Relaxed crystal structures

Ag7Al3 (Amm2), relaxed in r2SCAN:
{"group": "Amm2", "cell": {"a": 4.591, "b": 14.373, "c": 5.013}, "sites": [["Ag", "2a", 0, 0, 0], ["Al", "4d", 0, 0.1987, -0.0208], ["Ag", "4d", 0, 0.3977, -0.0156], ["Al", "2b", 0.5, 0, 0.3297], ["Ag", "4e", 0.5, 0.2023, 0.301], ["Ag", "4e", 0.5, 0.4007, 0.3207]]}
